Relaxed point defects in CsScTe2 (R-3m)

Each is one defect in a periodic cell, named by the atoms that it adds and removes. Nearby atoms may have rearranged, and its site needn't be the most stable one. Unless it was free, the lattice is the bulk crystal's, which may come from another functional.

One Te vacancy (Cs12Sc12Te23, charge +2), relaxed in r2SCAN:
47
Lattice="-8.706 2.5132 -8.8382 -2.1765 -8.7962 -8.8382 -10.8825 1.2566 8.8382" pbc="T T T"
Cs -10.887 -6.28 -17.66
Te -12.977 -5.066 -14.71
Sc -10.875 -3.443 -13.437
Te -6.575 -6.319 -11.671
Te -13 -2.539 -11.663
Te -8.761 -2.536 -11.668
Cs -4.371 -5.068 -8.837
Cs -17.434 -4.991 -8.844
Cs -13.09 -5.005 -8.788
Cs -8.672 -5.009 -8.782
Cs -10.842 -1.212 -8.813
Cs -6.579 -1.243 -8.837
Te -13.206 -0.079 -6.097
Te -8.688 -7.549 -6.008
Te -15.271 -3.774 -5.992
Te -10.887 -3.746 -6.009
Te -6.498 -3.747 -5.989
Te -19.674 -3.815 -5.875
Te -8.705 0.096 -5.87
Sc -11.177 1.091 -4.602
Sc -6.245 1.105 -4.599
Sc -15.176 -6.272 -4.391
Sc -10.863 -6.271 -4.435
Sc -6.53 -6.273 -4.423
Sc -13.101 -2.562 -4.398
Sc -17.431 -2.521 -4.394
Sc -8.702 -2.514 -4.426
Sc -4.343 -2.509 -4.379
Sc -15.304 1.251 -4.396
Te -10.874 -1.216 -2.857
Te -13.024 2.503 -2.855
Te -13.041 -5.029 -2.813
Te -8.702 -5.02 -2.845
Te -15.267 -1.273 -2.818
Te -6.523 -1.19 -2.828
Te -2.161 -1.243 -2.825
Te -17.411 2.533 -2.81
Cs -6.579 -3.8 -0.07
Cs -13.029 0.021 -0.125
Cs -10.866 -3.8 -0.006
Cs -4.294 0.017 0.026
Cs -8.701 -0.043 0.055
Te -13.049 -2.368 2.736
Te -15.105 1.197 2.74
Te -8.732 -2.538 2.847
Te -10.874 1.265 2.828
Sc -10.848 -1.207 4.448

One Sc vacancy (Cs12Sc11Te24, charge -3), relaxed in r2SCAN:
47
Lattice="-8.706 2.5132 -8.8382 -2.1765 -8.7962 -8.8382 -10.8825 1.2566 8.8382" pbc="T T T"
Sc -10.881 -3.777 -13.261
Te -6.564 -6.279 -11.67
Te -13.014 -2.523 -11.658
Te -8.717 -2.549 -11.673
Te -10.887 -6.293 -11.642
Cs -17.445 -5.017 -8.932
Cs -8.757 -5.06 -8.75
Cs -13.022 -5.044 -8.753
Cs -4.441 -5.015 -8.843
Cs -6.558 -1.343 -8.84
Cs -15.123 -1.194 -8.821
Cs -10.85 -1.178 -8.842
Te -8.556 -7.611 -6.076
Te -15.256 -3.766 -6.058
Te -10.862 -3.613 -6.075
Te -4.316 -7.551 -6.014
Te -19.581 -3.768 -6.043
Te -6.531 -3.777 -5.989
Te -13.046 0.004 -5.966
Te -8.692 0.026 -6.011
Sc -15.148 -6.274 -4.449
Sc -6.614 -6.305 -4.399
Sc -13.012 -2.592 -4.424
Sc -8.757 -2.586 -4.397
Sc -17.414 -2.519 -4.422
Sc -4.351 -2.517 -4.422
Sc -15.28 1.328 -4.422
Sc -10.877 1.255 -4.424
Sc -6.528 1.257 -4.423
Te -15.246 -1.267 -2.879
Te -2.173 -1.259 -2.855
Te -13.204 -4.965 -2.773
Te -10.874 -1.237 -2.789
Te -6.508 -1.219 -2.819
Te -17.429 2.349 -2.771
Te -13.036 2.499 -2.788
Te -8.537 -4.937 -2.735
Cs -13.006 -7.514 -0.095
Cs -10.889 -3.808 -0.093
Cs -13.169 -0.072 -0.026
Cs -4.26 -0.019 -0.004
Cs -8.697 0.031 0.085
Te -11.048 1.155 2.725
Te -13.077 -2.557 2.811
Te -8.712 -2.54 2.782
Te -15.277 1.258 2.812
Sc -10.829 -1.194 4.391

One interstitial Te atom (Cs12Sc12Te25, charge -2), loosely relaxed in r2SCAN:
49
Lattice="-8.706 2.5132 -8.8382 -2.1765 -8.7962 -8.8382 -10.8825 1.2566 8.8382" pbc="T T T"
Sc -10.901 -3.92 -12.979
Te -6.521 -6.283 -11.584
Te -13.056 -2.473 -11.592
Te -8.701 -2.512 -11.584
Te -11.068 -6.392 -11.444
Cs -21.736 -5.006 -8.808
Cs -17.416 -5.017 -8.805
Cs -13.171 -4.995 -8.76
Cs -8.727 -5.04 -8.811
Cs -10.868 -1.265 -8.793
Cs -15.176 -1.221 -8.739
Te -6.469 -3.732 -6.057
Te -4.347 -7.593 -5.97
Te -8.627 -7.485 -5.973
Te -15.289 -3.811 -6.004
Te -10.792 -3.726 -5.975
Te -13.085 -0.016 -5.989
Te -8.746 0.036 -5.976
Te -19.668 -3.815 -5.906
Sc -15.227 -6.469 -4.626
Sc -4.171 -2.41 -4.615
Sc -13.055 -2.599 -4.453
Sc -15.307 1.303 -4.451
Sc -6.443 -6.203 -4.427
Sc -17.546 -2.589 -4.385
Sc -8.591 -2.475 -4.426
Sc -10.903 1.244 -4.438
Sc -10.684 -6.166 -4.184
Sc -6.668 1.324 -4.146
Te -15.343 -1.32 -2.971
Te -10.809 -1.344 -2.903
Te -13.099 2.622 -2.905
Te -13.049 -5.006 -2.779
Te -6.487 -1.272 -2.758
Te -17.391 2.509 -2.783
Te -8.526 -4.923 -2.723
Te -2.156 -1.247 -2.719
Cs -13.104 -0.035 -0.766
Cs -10.874 -3.771 0.03
Cs -15.224 -3.728 -0.009
Cs -17.372 -0.014 -0.009
Cs -4.352 0.01 0.045
Cs -8.736 -0.114 0.08
Te -13.041 0.006 2.485
Te -8.767 -2.536 2.837
Te -13.068 -3.083 2.92
Te -15.73 1.533 2.921
Te -10.36 1.557 2.951
Sc -11.041 -1.153 4.21

One interstitial Cs atom (Cs13Sc12Te24, charge +1), loosely relaxed in r2SCAN:
49
Lattice="-8.706 2.5132 -8.8382 -2.1765 -8.7962 -8.8382 -10.8825 1.2566 8.8382" pbc="T T T"
Sc -10.914 -3.786 -13.244
Te -10.953 -6.322 -11.708
Te -6.53 -6.343 -11.725
Te -8.75 -2.484 -11.712
Te -13.046 -2.514 -11.647
Cs -6.591 -3.83 -9.406
Cs -13.205 -4.994 -8.852
Cs -17.342 -4.912 -8.827
Cs -10.876 -1.26 -8.837
Cs -9.434 -5.43 -8.644
Te -19.638 -3.793 -6.057
Te -8.673 -7.584 -5.967
Te -4.39 -7.589 -5.962
Te -15.23 -3.752 -5.99
Te -10.91 -3.709 -5.964
Te -13.073 -0.005 -6.011
Te -8.769 -0.007 -5.973
Te -6.519 -3.758 -5.93
Sc -17.439 -2.526 -4.509
Sc -15.168 -6.286 -4.422
Sc -10.849 -6.26 -4.43
Sc -6.52 -6.283 -4.388
Sc -13.062 -2.495 -4.398
Sc -8.708 -2.497 -4.389
Sc -4.335 -2.503 -4.389
Sc -15.224 1.249 -4.403
Sc -10.948 1.217 -4.393
Sc -6.563 1.236 -4.413
Te -12.995 -5.039 -2.856
Te -17.391 2.581 -2.858
Te -8.685 -5.01 -2.83
Te -10.915 -1.271 -2.793
Te -15.224 -1.246 -2.829
Te -6.522 -1.242 -2.812
Te -2.159 -1.238 -2.814
Te -13.09 2.496 -2.801
Cs -10.746 -3.76 0.011
Cs -6.484 -3.738 0.001
Cs -8.75 -0.136 -0.013
Cs -13.077 -0.01 0.021
Cs -4.354 0.019 0.002
Cs -0.067 -0.043 -0.02
Cs -14.573 -4.084 0.214
Cs -17.362 0.708 0.195
Te -8.692 -2.513 2.85
Te -10.836 1.285 2.777
Te -13.005 -2.463 2.893
Te -15.17 1.276 2.886
Sc -10.853 -1.192 4.423

One interstitial Sc atom (Cs12Sc13Te24, charge +3), relaxed in r2SCAN:
49
Lattice="-8.706 2.5132 -8.8382 -2.1765 -8.7962 -8.8382 -10.8825 1.2566 8.8382" pbc="T T T"
Sc -10.91 -3.926 -13.22
Te -10.942 -6.318 -11.616
Te -6.601 -6.27 -11.63
Te -13.05 -2.576 -11.644
Te -8.73 -2.584 -11.631
Cs -4.379 -5.025 -8.861
Cs -6.546 -1.282 -8.861
Cs -8.764 -5.061 -8.812
Cs -17.384 -4.974 -8.844
Cs -13.094 -5.018 -8.816
Cs -10.88 -1.253 -8.821
Cs -8.707 2.511 -8.836
Te -8.71 -7.54 -6.005
Te -4.345 -7.543 -6.028
Te -19.609 -3.785 -5.997
Te -10.887 -3.773 -6.007
Te -6.575 -3.798 -6.044
Te -15.242 -3.712 -6.018
Te -13.056 0 -6.029
Te -8.706 0.008 -6.025
Sc -10.908 1.243 -4.464
Sc -6.533 -6.327 -4.448
Sc -10.721 -6.189 -4.355
Sc -17.429 -2.522 -4.407
Sc -13.026 -2.461 -4.421
Sc -8.745 -2.498 -4.448
Sc -15.171 1.26 -4.422
Sc -6.678 1.308 -4.38
Sc -15.223 -5.897 -4.254
Sc -4.693 -2.704 -4.275
Te -15.259 -1.27 -2.863
Te -10.852 -1.256 -2.853
Te -2.177 -1.261 -2.947
Te -13.042 2.539 -2.853
Te -12.989 -4.977 -2.787
Te -8.637 -4.988 -2.813
Te -6.584 -1.216 -2.8
Te -17.331 2.549 -2.788
Cs -13.073 -0.001 -0.332
Cs -10.823 -3.77 -0.007
Cs -6.485 -3.746 -0.012
Cs -8.715 -0.033 0.024
Cs -4.346 -0.002 0.016
Te -13.051 -2.638 2.812
Te -8.658 -2.542 2.821
Te -15.341 1.327 2.805
Te -10.76 1.327 2.856
Sc -13.054 0.003 3.186
Sc -10.541 -1.441 4.585

One interstitial Sc atom (Cs12Sc13Te24, charge +2, atomic moments summing to 0.7 μB), relaxed in r2SCAN:
49
Lattice="-8.706 2.5132 -8.8382 -2.1765 -8.7962 -8.8382 -10.8825 1.2566 8.8382" pbc="T T T"
Sc -10.912 -3.904 -13.214
Te -10.942 -6.319 -11.61
Te -6.593 -6.267 -11.622
Te -13.051 -2.596 -11.633
Te -8.723 -2.58 -11.62
Cs -17.383 -4.947 -8.861
Cs -8.757 -5.056 -8.795
Cs -21.752 -5.022 -8.831
Cs -13.089 -5.022 -8.829
Cs -4.381 -5.023 -8.848
Cs -10.884 -1.251 -8.83
Cs -6.546 -1.283 -8.848
Te -6.571 -3.794 -6.052
Te -4.352 -7.55 -6.034
Te -8.709 -7.546 -6.01
Te -19.599 -3.777 -5.995
Te -10.892 -3.773 -6.007
Te -15.234 -3.706 -6.023
Te -13.057 0 -6.033
Te -8.716 0.008 -6.031
Sc -10.899 1.249 -4.454
Sc -6.521 -6.293 -4.44
Sc -10.749 -6.21 -4.367
Sc -17.428 -2.521 -4.408
Sc -13.03 -2.467 -4.419
Sc -8.711 -2.502 -4.441
Sc -15.181 1.259 -4.421
Sc -6.659 1.297 -4.375
Sc -15.23 -5.934 -4.266
Sc -4.585 -2.643 -4.294
Te -15.261 -1.27 -2.85
Te -2.152 -1.246 -2.913
Te -13.05 2.537 -2.85
Te -12.995 -4.978 -2.784
Te -8.658 -4.998 -2.811
Te -10.857 -1.261 -2.85
Te -6.599 -1.208 -2.792
Te -17.337 2.54 -2.783
Cs -13.073 -0.003 -0.327
Cs -10.8 -3.784 -0.024
Cs -6.495 -3.751 -0.013
Cs -8.72 -0.025 0.013
Cs -4.347 -0.005 0.008
Te -12.993 -2.705 2.791
Te -8.648 -2.542 2.814
Te -15.367 1.407 2.792
Te -10.806 1.304 2.865
Sc -13.14 -0.049 3.181
Sc -10.58 -1.43 4.572

Te in place of one Cs atom (Cs11Sc12Te25, charge +1), loosely relaxed in r2SCAN:
48
Lattice="-8.706 2.5132 -8.8382 -2.1765 -8.7962 -8.8382 -10.8825 1.2566 8.8382" pbc="T T T"
Te -13.044 -5.281 -14.681
Sc -10.891 -3.736 -13.178
Te -6.633 -6.213 -11.884
Te -13.056 -2.505 -11.679
Te -8.669 -2.503 -11.728
Te -10.885 -6.359 -11.631
Cs -17.512 -5.115 -8.908
Cs -13.073 -5.003 -8.88
Cs -8.699 -4.983 -8.909
Cs -10.781 -1.085 -8.878
Cs -15.201 -1.299 -8.834
Te -2.269 -7.895 -7.776
Te -8.666 -7.488 -6.092
Te -15.296 -3.77 -6.054
Te -10.881 -3.772 -6.071
Te -6.513 -3.758 -6.064
Te -8.708 -0.126 -5.96
Te -13.038 -0.038 -6.027
Te -19.696 -4.031 -5.948
Sc -15.233 -6.308 -4.493
Sc -10.941 -6.292 -4.494
Sc -13.063 -2.59 -4.474
Sc -15.218 1.334 -4.51
Sc -6.677 -6.093 -4.4
Sc -8.72 -2.587 -4.424
Sc -4.277 -2.516 -4.448
Sc -17.234 -2.325 -4.374
Sc -10.821 0.954 -4.316
Sc -6.598 0.99 -4.325
Te -12.958 2.599 -3.019
Te -13.088 -5.074 -2.883
Te -2.125 -1.22 -2.884
Te -8.764 -5.05 -2.81
Te -6.481 -1.397 -2.763
Te -15.177 -1.169 -2.823
Te -10.913 -1.434 -2.749
Cs -15.282 -3.774 -0.104
Cs -4.175 0.058 -0.082
Cs -10.877 -3.891 0.018
Cs -8.674 -0.061 -0.011
Cs -13.056 0.031 -0.024
Cs -17.545 0.19 -0.036
Te -10.893 1.253 2.731
Te -13.051 -2.599 2.795
Te -8.692 -2.507 2.778
Te -15.263 1.208 2.796
Sc -10.883 -1.221 4.371
Te -8.714 0.031 5.915

Te in place of one Cs atom (Cs11Sc12Te25, charge -1), relaxed in r2SCAN:
48
Lattice="-8.706 2.5132 -8.8382 -2.1765 -8.7962 -8.8382 -10.8825 1.2566 8.8382" pbc="T T T"
Te -13.04 -5.057 -14.7
Sc -10.879 -3.778 -13.2
Te -6.471 -6.284 -11.671
Te -8.68 -2.463 -11.671
Te -10.857 -6.27 -11.555
Te -13.055 -2.475 -11.633
Cs -8.616 -4.977 -8.856
Cs -4.164 -5.383 -8.826
Cs -17.702 -5.049 -8.824
Cs -13.073 -4.984 -8.834
Cs -10.872 -1.28 -8.812
Cs -6.729 -0.942 -8.826
Te -15.265 -3.718 -6.077
Te -8.644 -7.523 -6.037
Te -6.512 -3.763 -6.034
Te -10.835 -3.739 -6.033
Te -13.018 0.015 -5.982
Te -19.632 -3.792 -5.937
Te -8.717 0.03 -5.866
Sc -10.847 -6.272 -4.5
Sc -15.175 -6.153 -4.51
Sc -6.517 -6.304 -4.389
Sc -4.454 -2.569 -4.435
Sc -17.436 -2.524 -4.403
Sc -13.061 -2.487 -4.425
Sc -8.716 -2.493 -4.392
Sc -15.207 1.233 -4.428
Sc -6.532 1.266 -4.359
Sc -10.881 1.253 -4.314
Te -13.006 -5.002 -2.973
Te -1.92 -1.116 -2.884
Te -8.704 -5.027 -2.82
Te -15.26 -1.28 -2.792
Te -6.5 -1.272 -2.792
Te -13.104 2.513 -2.751
Te -10.9 -1.299 -2.75
Te -0.8 -0.503 -0.395
Cs -11.029 -3.983 0.018
Cs -6.495 -3.75 -0.022
Cs -13.146 -0.045 0.029
Cs -8.666 -0.023 0.007
Cs -4.348 -0.007 0.022
Te -10.854 1.269 2.726
Te -8.668 -2.565 2.752
Te -13.068 -2.485 2.895
Te -15.214 1.24 2.899
Sc -10.738 -1.276 4.32
Te -8.651 0.019 5.858

Te in place of one Cs atom (Cs11Sc12Te25, charge -3), relaxed in r2SCAN:
48
Lattice="-8.706 2.5132 -8.8382 -2.1765 -8.7962 -8.8382 -10.8825 1.2566 8.8382" pbc="T T T"
Te -13.053 -5.076 -14.584
Sc -10.896 -3.78 -13.122
Te -6.459 -6.32 -11.635
Te -13.043 -2.421 -11.581
Te -8.7 -2.443 -11.639
Te -10.898 -6.296 -11.474
Cs -8.589 -4.964 -8.858
Cs -4.114 -5.466 -8.833
Cs -17.92 -5.03 -8.848
Cs -13.134 -4.917 -8.836
Cs -10.652 -0.829 -8.832
Cs -6.778 -0.849 -8.839
Te -8.712 2.501 -8.84
Te -8.592 -7.549 -6.114
Te -15.338 -3.762 -6.094
Te -10.832 -3.675 -6.115
Te -6.501 -3.754 -6.048
Te -13.042 0.005 -6.008
Te -19.657 -3.81 -5.782
Te -8.737 0.026 -5.746
Sc -15.242 -6.294 -4.559
Sc -10.847 -6.268 -4.601
Sc -13.107 -2.535 -4.461
Sc -4.314 -2.494 -4.457
Sc -15.271 1.221 -4.458
Sc -6.506 -6.264 -4.382
Sc -17.462 -2.548 -4.389
Sc -8.676 -2.507 -4.379
Sc -6.54 1.251 -4.282
Sc -10.933 1.221 -4.24
Te -13.045 -5.072 -3.096
Te -2.127 -1.231 -3.058
Te -8.74 -5.051 -2.839
Te -15.284 -1.291 -2.785
Te -10.952 -1.37 -2.724
Te -6.441 -1.287 -2.749
Te -13.189 2.506 -2.726
Cs -11.132 -4.207 -0.004
Cs -6.537 -3.781 -0.007
Cs -13.193 -0.08 0.016
Cs -8.648 -0.123 0.002
Cs -3.869 -0.025 0.009
Te -10.884 1.255 2.63
Te -8.743 -2.616 2.744
Te -13.085 -2.602 2.787
Te -15.326 1.279 2.794
Sc -10.891 -1.262 4.277
Te -8.734 0.024 5.742

Te in place of one Cs atom (Cs11Sc12Te25, charge -2, atomic moments summing to 0.6 μB), relaxed in r2SCAN:
48
Lattice="-8.706 2.5132 -8.8382 -2.1765 -8.7962 -8.8382 -10.8825 1.2566 8.8382" pbc="T T T"
Te -13.056 -5.064 -14.625
Sc -10.896 -3.777 -13.139
Te -6.475 -6.313 -11.644
Te -8.703 -2.458 -11.645
Te -13.044 -2.44 -11.6
Te -10.897 -6.295 -11.51
Cs -8.619 -4.981 -8.853
Cs -4.163 -5.38 -8.838
Cs -17.838 -5.028 -8.848
Cs -13.123 -4.943 -8.839
Cs -15.245 -1.265 -8.839
Cs -10.688 -0.902 -8.833
Cs -6.734 -0.928 -8.84
Te -8.712 2.499 -8.839
Te -8.614 -7.552 -6.094
Te -15.326 -3.762 -6.078
Te -10.845 -3.689 -6.095
Te -6.508 -3.758 -6.045
Te -13.044 0.005 -5.998
Te -19.646 -3.804 -5.816
Te -8.732 0.016 -5.787
Sc -10.855 -6.271 -4.578
Sc -15.243 -6.29 -4.54
Sc -13.1 -2.527 -4.459
Sc -4.333 -2.505 -4.454
Sc -15.264 1.222 -4.458
Sc -6.519 -6.265 -4.385
Sc -17.449 -2.537 -4.386
Sc -8.684 -2.52 -4.384
Sc -10.927 1.225 -4.259
Sc -6.538 1.247 -4.301
Te -13.05 -5.061 -3.053
Te -2.135 -1.239 -3.026
Te -8.739 -5.05 -2.842
Te -15.272 -1.285 -2.797
Te -6.458 -1.282 -2.764
Te -10.939 -1.359 -2.746
Te -13.171 2.509 -2.748
Cs -11.094 -4.143 -0.007
Cs -13.166 -0.063 0.011
Cs -8.66 -0.101 0
Cs -3.945 -0.019 0.007
Te -10.883 1.254 2.667
Te -13.08 -2.584 2.802
Te -8.739 -2.604 2.755
Te -15.308 1.271 2.805
Sc -10.885 -1.267 4.296
Te -8.728 0.017 5.787

Te in place of one Sc atom (Cs12Sc11Te25, charge +1), relaxed in r2SCAN:
48
Lattice="-8.706 2.5132 -8.8382 -2.1765 -8.7962 -8.8382 -10.8825 1.2566 8.8382" pbc="T T T"
Sc -10.878 -3.781 -13.262
Te -10.875 -6.28 -11.663
Te -6.539 -6.271 -11.659
Te -13.045 -2.511 -11.66
Te -8.697 -2.531 -11.662
Cs -10.866 -1.251 -8.879
Cs -17.402 -5.026 -8.841
Cs -13.065 -5.027 -8.844
Cs -8.715 -5.032 -8.817
Cs -4.369 -5.037 -8.802
Cs -15.222 -1.251 -8.826
Cs -6.542 -1.265 -8.801
Te -8.663 -7.592 -5.996
Te -4.342 -7.554 -6.022
Te -19.593 -3.777 -6.02
Te -15.244 -3.76 -6.011
Te -6.533 -3.772 -6.007
Te -10.901 -3.71 -5.995
Te -13.035 0.014 -6.042
Te -8.712 0.014 -6.022
Sc -15.311 -6.275 -4.425
Te -10.879 -6.286 -4.421
Sc -6.452 -6.291 -4.418
Sc -17.425 -2.524 -4.447
Sc -4.353 -2.514 -4.422
Sc -13.097 -2.439 -4.421
Sc -8.675 -2.442 -4.417
Sc -15.191 1.179 -4.424
Sc -10.866 1.264 -4.399
Sc -6.532 1.264 -4.422
Te -13.099 -4.978 -2.85
Te -8.657 -4.999 -2.838
Te -15.255 -1.273 -2.805
Te -6.521 -1.251 -2.82
Te -2.17 -1.258 -2.843
Te -10.88 -1.242 -2.829
Te -17.389 2.449 -2.849
Te -13.045 2.501 -2.833
Cs -13.045 -7.537 -0.026
Cs -10.874 -3.764 -0.001
Cs -13.067 -0.005 -0.021
Cs -8.711 -0.008 -0.007
Cs -4.335 0.008 -0.041
Te -13.065 -2.52 2.816
Te -8.701 -2.531 2.82
Te -10.926 1.227 2.838
Te -15.243 1.253 2.815
Sc -10.907 -1.335 4.41

Te in place of one Sc atom (Cs12Sc11Te25, charge -1), relaxed in r2SCAN:
48
Lattice="-8.706 2.5132 -8.8382 -2.1765 -8.7962 -8.8382 -10.8825 1.2566 8.8382" pbc="T T T"
Sc -10.883 -3.789 -13.276
Te -12.991 -2.5 -11.651
Te -10.87 -6.278 -11.648
Te -6.607 -6.26 -11.627
Te -8.723 -2.599 -11.63
Cs -17.441 -4.994 -8.921
Cs -10.837 -1.101 -8.929
Cs -13.029 -5.022 -8.818
Cs -4.415 -5.044 -8.756
Cs -6.576 -1.301 -8.759
Cs -15.16 -1.218 -8.812
Cs -8.75 -5.057 -8.74
Te -8.373 -7.844 -6.064
Te -10.983 -3.338 -6.057
Te -4.331 -7.559 -5.99
Te -19.596 -3.778 -6.05
Te -15.268 -3.753 -6.011
Te -6.538 -3.776 -5.967
Te -13.036 0.009 -5.951
Te -8.708 0.026 -5.989
Te -10.873 -6.281 -5.843
Sc -17.458 -2.543 -4.439
Sc -4.322 -2.498 -4.435
Sc -10.87 1.261 -4.369
Sc -6.542 1.264 -4.435
Sc -6.498 -6.251 -4.312
Sc -15.276 -6.161 -4.312
Sc -13.156 -2.5 -4.298
Sc -8.661 -2.501 -4.309
Sc -15.269 1.167 -4.303
Te -2.151 -1.249 -2.875
Te -13.19 -4.956 -2.785
Te -8.585 -4.959 -2.815
Te -15.332 -1.313 -2.78
Te -10.879 -1.221 -2.753
Te -6.478 -1.21 -2.812
Te -17.413 2.361 -2.786
Te -13.026 2.499 -2.756
Cs -13.004 -7.513 -0.081
Cs -10.87 -3.811 -0.08
Cs -13.194 -0.075 -0.072
Cs -4.185 -0.045 -0.087
Cs -8.677 0.012 0.02
Te -8.7 -2.553 2.821
Te -13.029 -2.519 2.831
Te -11.152 1.098 2.759
Te -15.228 1.285 2.831
Sc -10.79 -1.359 4.521

Te in place of one Sc atom (Cs12Sc11Te25, charge -3), loosely relaxed in r2SCAN:
48
Lattice="-8.706 2.5132 -8.8382 -2.1765 -8.7962 -8.8382 -10.8825 1.2566 8.8382" pbc="T T T"
Sc -10.994 -3.755 -13.238
Te -6.549 -6.299 -11.731
Te -13.134 -2.524 -11.664
Te -8.757 -2.537 -11.711
Te -10.911 -6.26 -11.619
Cs -8.586 -4.974 -8.968
Cs -10.891 -1.177 -8.954
Cs -17.454 -4.941 -8.897
Cs -6.63 -1.282 -8.76
Cs -12.916 -5.052 -8.659
Cs -4.458 -5.071 -8.726
Cs -15.044 -1.08 -8.711
Te -4.414 -7.536 -5.965
Te -19.653 -3.756 -6.038
Te -15.257 -3.754 -6.018
Te -6.587 -3.691 -5.978
Te -10.939 -3.312 -5.99
Te -17.433 -0.109 -5.998
Te -8.749 0.084 -5.966
Te -9.81 -6.112 -5.86
Te -12.961 -0.089 -5.91
Sc -7.055 -6.264 -4.565
Sc -15.162 -6.289 -4.467
Sc -17.491 -2.571 -4.444
Sc -4.382 -2.547 -4.408
Sc -6.569 1.278 -4.434
Sc -13.117 -2.576 -4.254
Sc -8.737 -2.452 -4.277
Sc -10.919 1.31 -4.341
Sc -15.302 1.068 -4.194
Te -2.134 -1.288 -2.913
Te -13.191 -5.024 -2.757
Te -6.492 -1.152 -2.788
Te -17.431 2.355 -2.787
Te -13.122 2.562 -2.756
Te -15.349 -1.405 -2.725
Te -10.921 -1.167 -2.684
Te -8.556 -4.752 -2.568
Cs -4.022 0.002 -0.235
Cs -13.021 -7.534 -0.055
Cs -10.958 -3.751 -0.021
Cs -13.26 -0.024 -0.016
Cs -8.713 0.062 0.12
Te -6.043 0.363 2.572
Te -11.118 1.099 2.736
Te -13.122 -2.558 2.821
Te -15.311 1.279 2.829
Sc -10.83 -1.236 4.374

Te in place of one Sc atom (Cs12Sc11Te25, charge -2, atomic moments summing to 0.5 μB), relaxed in r2SCAN:
48
Lattice="-8.706 2.5132 -8.8382 -2.1765 -8.7962 -8.8382 -10.8825 1.2566 8.8382" pbc="T T T"
Sc -10.954 -3.772 -13.235
Te -6.575 -6.294 -11.68
Te -8.753 -2.567 -11.672
Te -13.132 -2.525 -11.698
Te -10.916 -6.277 -11.616
Cs -10.882 -1.161 -8.983
Cs -17.467 -4.986 -8.897
Cs -8.706 -5.068 -8.807
Cs -4.434 -5.085 -8.762
Cs -6.618 -1.27 -8.789
Cs -13.036 -5.031 -8.739
Cs -15.101 -1.145 -8.734
Te -4.37 -7.553 -5.985
Te -19.645 -3.767 -6.032
Te -15.285 -3.755 -6.009
Te -6.554 -3.701 -6.013
Te -10.992 -3.283 -6.033
Te -8.737 0.096 -5.992
Te -13.005 -0.052 -5.949
Te -9.822 -5.986 -5.425
Sc -15.162 -6.276 -4.458
Sc -6.765 -6.268 -4.531
Sc -17.503 -2.578 -4.421
Sc -4.362 -2.515 -4.443
Sc -8.731 -2.401 -4.378
Sc -10.92 1.29 -4.352
Sc -6.558 1.282 -4.418
Sc -13.162 -2.557 -4.273
Sc -15.314 1.061 -4.23
Te -2.146 -1.277 -2.919
Te -13.176 -5.004 -2.788
Te -6.516 -1.193 -2.809
Te -17.425 2.348 -2.804
Te -13.103 2.529 -2.77
Te -8.535 -4.801 -2.682
Te -15.346 -1.382 -2.732
Te -10.912 -1.199 -2.731
Cs -4.092 -0.047 -0.194
Cs -13.018 -7.526 -0.09
Cs -10.952 -3.772 -0.031
Cs -13.214 -0.038 0.001
Cs -8.731 0.007 0.087
Te -6.101 0.539 2.649
Te -11.063 1.138 2.735
Te -13.102 -2.562 2.827
Te -8.727 -2.617 2.835
Te -15.298 1.284 2.83
Sc -10.83 -1.234 4.378

Cs in place of one Te atom (Cs13Sc12Te23, charge +3), relaxed in r2SCAN:
48
Lattice="-8.706 2.5132 -8.8382 -2.1765 -8.7962 -8.8382 -10.8825 1.2566 8.8382" pbc="T T T"
Te -12.951 -5.067 -14.707
Sc -10.87 -3.297 -13.567
Te -6.643 -6.329 -11.655
Te -12.957 -2.555 -11.674
Te -8.816 -2.571 -11.657
Cs -10.901 -6.273 -11.543
Cs -17.425 -4.98 -8.859
Cs -4.378 -5.061 -8.837
Cs -10.843 -1.193 -8.796
Cs -6.59 -1.236 -8.836
Cs -13.227 -4.894 -8.588
Cs -8.546 -4.931 -8.579
Te -13.32 -0.139 -6.144
Te -8.688 -7.547 -5.985
Te -10.892 -3.727 -5.986
Te -19.689 -3.813 -5.868
Te -15.312 -3.757 -5.937
Te -6.459 -3.709 -5.946
Te -8.702 0.137 -5.867
Sc -11.298 1.03 -4.73
Sc -6.128 1.053 -4.722
Sc -15.163 -6.26 -4.362
Sc -10.86 -6.256 -4.415
Sc -6.522 -6.257 -4.422
Sc -13.124 -2.563 -4.37
Sc -8.693 -2.498 -4.421
Sc -4.319 -2.479 -4.352
Sc -15.323 1.248 -4.372
Sc -17.451 -2.52 -4.344
Te -10.849 -1.153 -2.872
Te -12.962 2.515 -2.873
Te -13.04 -5.011 -2.782
Te -8.696 -5.005 -2.844
Te -15.27 -1.261 -2.781
Te -2.157 -1.23 -2.798
Te -6.527 -1.127 -2.832
Te -17.403 2.541 -2.784
Cs -12.995 0.054 -0.162
Cs -6.595 -3.798 -0.118
Cs -13.047 -7.52 0.012
Cs -10.859 -3.781 -0.02
Cs -4.29 0.023 0.041
Cs -8.688 -0.188 0.245
Te -13.032 -2.236 2.678
Te -14.998 1.165 2.682
Te -10.863 1.283 2.85
Te -8.745 -2.56 2.9
Sc -10.841 -1.18 4.474
